Relaxed structures: R-3m Ba2PCl(10-14) on P4/nmm BaHfN2(001)

2 cells of Ba2PCl(10-14) on 5 of BaHfN2(001), with [1-210] along [120]; the film is strained by +0.5% and −0.8% in the plane and +0.2% along its normal. The learned potential PET-MAD placed the film on the substrate, for up to three pairs of terminations. DFT then relaxed up to 6 Å on each side of the interface, with the rest of the substrate held and the rest of the film rigid, and the same atoms of each slab alone.

The interface (58 Ba, 14 Cl, 30 Hf, 60 N and 14 P atoms), relaxed in r2SCAN+rVV10:
176
Lattice="4.1228 8.2456 0 -8.2456 4.1228 0 0 0 60.48" pbc="T T F"
Ba 0.004 2.057 7.45
Ba -4.119 6.18 7.45
Ba 0.004 6.18 7.45
Ba -4.119 10.303 7.45
Ba 0.004 10.303 7.45
N -6.191 4.116 7.799
N -2.068 4.116 7.799
N 2.055 4.116 7.799
N -2.068 8.239 7.799
N 2.055 8.239 7.799
Hf -6.185 4.12 9.762
Hf -2.062 4.12 9.762
Hf 2.061 4.12 9.762
Hf -2.062 8.243 9.762
Hf 2.061 8.243 9.762
N -2.06 2.059 10.485
N -4.123 4.122 10.483
N 0 4.122 10.483
N -6.183 6.182 10.485
N -2.06 6.182 10.485
N 2.063 6.182 10.485
N -4.123 8.244 10.483
N 0 8.244 10.483
N 4.123 8.244 10.483
N -2.06 10.305 10.485
Hf -4.122 2.061 11.195
Hf 0.001 2.061 11.195
Hf -4.122 6.184 11.195
Hf 0.001 6.184 11.195
Hf -4.122 10.306 11.195
N -4.123 2.061 13.173
N 0 2.061 13.173
N -4.123 6.184 13.173
N 0 6.184 13.173
N -4.123 10.307 13.173
Ba -6.184 4.123 13.391
Ba -2.061 4.123 13.391
Ba 2.061 4.123 13.391
Ba -2.061 8.246 13.391
Ba 2.061 8.246 13.391
Ba -4.123 2.061 15.922
Ba 0 2.061 15.922
Ba -4.123 6.184 15.922
Ba 0 6.184 15.922
Ba -4.123 10.307 15.922
N -6.184 4.123 16.14
N -2.061 4.123 16.14
N 2.061 4.123 16.14
N -2.061 8.246 16.14
N 2.061 8.246 16.14
Hf -6.184 4.123 18.12
Hf -2.061 4.123 18.12
Hf 2.061 4.123 18.12
Hf -2.061 8.246 18.12
Hf 2.061 8.246 18.12
N 0 0 18.835
N -2.061 2.061 18.835
N -4.123 4.123 18.835
N 0 4.123 18.835
N -6.184 6.184 18.835
N -2.061 6.184 18.835
N 2.061 6.184 18.835
N -4.123 8.246 18.835
N 0 8.246 18.835
N -2.061 10.307 18.835
Hf -4.123 2.061 19.549
Hf 0 2.061 19.549
Hf -4.123 6.184 19.549
Hf 0 6.184 19.549
Hf -4.123 10.307 19.549
N -4.123 2.061 21.529
N 0 2.061 21.529
N -4.123 6.184 21.529
N 0 6.184 21.529
N -4.123 10.307 21.529
Ba -6.184 4.123 21.747
Ba -2.061 4.123 21.747
Ba 2.061 4.123 21.747
Ba -2.061 8.246 21.747
Ba 2.061 8.246 21.747
Ba -4.123 2.061 24.278
Ba 0 2.061 24.278
Ba -4.123 6.184 24.278
Ba 0 6.184 24.278
Ba -4.123 10.307 24.278
N -6.184 4.123 24.496
N -2.061 4.123 24.496
N 2.061 4.123 24.496
N -2.061 8.246 24.496
N 2.061 8.246 24.496
Hf -6.196 4.133 26.472
Hf -2.047 4.138 26.47
Hf 2.043 4.117 26.47
Hf -2.037 8.229 26.465
Hf 2.065 8.245 26.477
N -2.049 2.074 27.149
N -4.119 4.145 27.122
N -4.119 8.22 27.075
N -2.046 10.301 27.128
N -0.003 4.135 27.236
N -6.216 6.191 27.205
N -2.034 6.184 27.248
N 2.056 6.18 27.184
N 0.017 8.238 27.232
N 4.114 8.248 27.255
Hf -4.106 10.248 27.831
Hf -4.108 2.094 27.868
Hf -4.135 6.192 27.864
Hf -0.03 2.085 27.952
Hf 0.033 6.183 27.978
N -4.167 2.182 29.816
N -4.12 6.18 29.82
N -4.034 10.165 29.769
N -0.097 2.046 29.94
N 0.074 6.277 29.978
Ba -2.277 4.332 30.117
Ba 2.228 8.119 30.073
Ba -1.875 8.345 30.109
Ba -6.384 3.974 30.153
Ba -6.06 8.078 30.194
Ba -0.832 2.302 32.642
Ba 0.829 6.423 33.054
P -4.355 11.781 33.215
Cl -2.22 5.384 33.344
P -6.39 7.643 33.4
Cl -0.297 9.456 33.384
Ba -3.493 8.79 33.491
Ba -5.388 4.626 33.589
Ba -4.258 11.743 36.416
Cl 0.79 6.604 36.502
Ba -6.32 7.589 36.522
Cl -1.252 2.484 36.64
P -5.378 4.55 36.611
P -3.338 8.69 36.59
Ba -2.393 5.636 36.699
Ba -0.333 9.751 36.673
Ba -5.186 4.471 39.756
Ba -3.125 8.593 39.756
P -2.248 5.558 39.856
Cl -6.37 7.621 39.855
P -0.186 9.681 39.856
Cl -4.309 11.743 39.855
Ba -1.368 2.521 39.951
Ba 0.694 6.644 39.951
Ba -2.042 5.475 43.027
Ba 0.019 9.598 43.027
P -1.165 2.439 43.127
Cl -5.287 4.503 43.127
P 0.897 6.562 43.127
Cl -3.226 8.625 43.127
Ba -6.469 7.648 43.222
Ba -4.408 11.771 43.222
Ba -0.959 2.357 46.298
Ba 1.102 6.48 46.298
Cl -2.143 5.507 46.398
P -6.266 7.567 46.398
Cl -0.081 9.63 46.398
P -4.204 11.69 46.398
Ba -5.386 4.53 46.493
Ba -3.325 8.653 46.493
Ba -6.097 7.478 49.568
Ba -4.035 11.601 49.568
Cl -1.078 2.399 49.713
P -5.205 4.456 49.678
Cl 0.983 6.522 49.713
P -3.144 8.579 49.678
Ba -2.251 5.553 49.757
Ba -0.19 9.675 49.757
Ba -5.039 4.374 52.799
Ba -2.978 8.496 52.799
P -2.058 5.458 52.86
Cl -6.265 7.572 52.877
P 0.003 9.581 52.86
Cl -4.203 11.695 52.877
Ba -1.285 2.49 52.982
Ba 0.776 6.613 52.982

The strained slab of R-3m Ba2PCl(10-14) alone (28 Ba, 14 Cl and 14 P atoms), relaxed in r2SCAN+rVV10:
56
Lattice="4.1228 8.2456 0 -8.2456 4.1228 0 0 0 33.6" pbc="T T F"
Ba -1.057 2.413 6.965
Ba 1.004 6.536 6.968
Ba -5.533 4.652 7.121
Cl -2.23 5.574 7.058
P -6.459 7.691 7.085
Ba -3.472 8.775 7.121
Cl -0.168 9.697 7.057
P -4.398 11.813 7.085
Cl -1.238 2.501 10.219
Cl 0.824 6.623 10.22
Ba -6.253 7.586 10.192
Ba -4.191 11.71 10.192
P -5.349 4.558 10.263
P -3.288 8.681 10.263
Ba -2.393 5.656 10.353
Ba -0.332 9.779 10.353
Ba -5.176 4.483 13.435
Ba -3.114 8.605 13.435
P -2.237 5.57 13.535
Cl -6.359 7.633 13.535
P -0.175 9.693 13.535
Cl -4.298 11.756 13.535
Ba -1.357 2.533 13.63
Ba 0.704 6.656 13.63
Ba -2.031 5.487 16.706
Ba 0.03 9.61 16.706
P -1.154 2.452 16.806
Cl -5.277 4.515 16.806
P 0.908 6.574 16.806
Cl -3.215 8.637 16.806
Ba -6.458 7.66 16.902
Ba -4.397 11.783 16.902
Ba -0.948 2.369 19.977
Ba 1.113 6.492 19.977
Cl -2.132 5.519 20.077
P -6.255 7.579 20.078
Cl -0.071 9.642 20.077
P -4.194 11.702 20.078
Ba -5.375 4.542 20.173
Ba -3.314 8.665 20.173
Ba -6.086 7.49 23.247
Ba -4.025 11.613 23.247
Cl -1.068 2.412 23.392
P -5.194 4.468 23.357
Ba -2.24 5.565 23.436
Cl 0.994 6.534 23.392
P -3.133 8.591 23.357
Ba -0.179 9.688 23.436
Ba -5.028 4.386 26.479
P -2.047 5.47 26.539
Ba -2.967 8.509 26.479
P 0.014 9.593 26.539
Cl -6.254 7.584 26.557
Cl -4.193 11.707 26.557
Ba -1.274 2.502 26.661
Ba 0.787 6.625 26.661
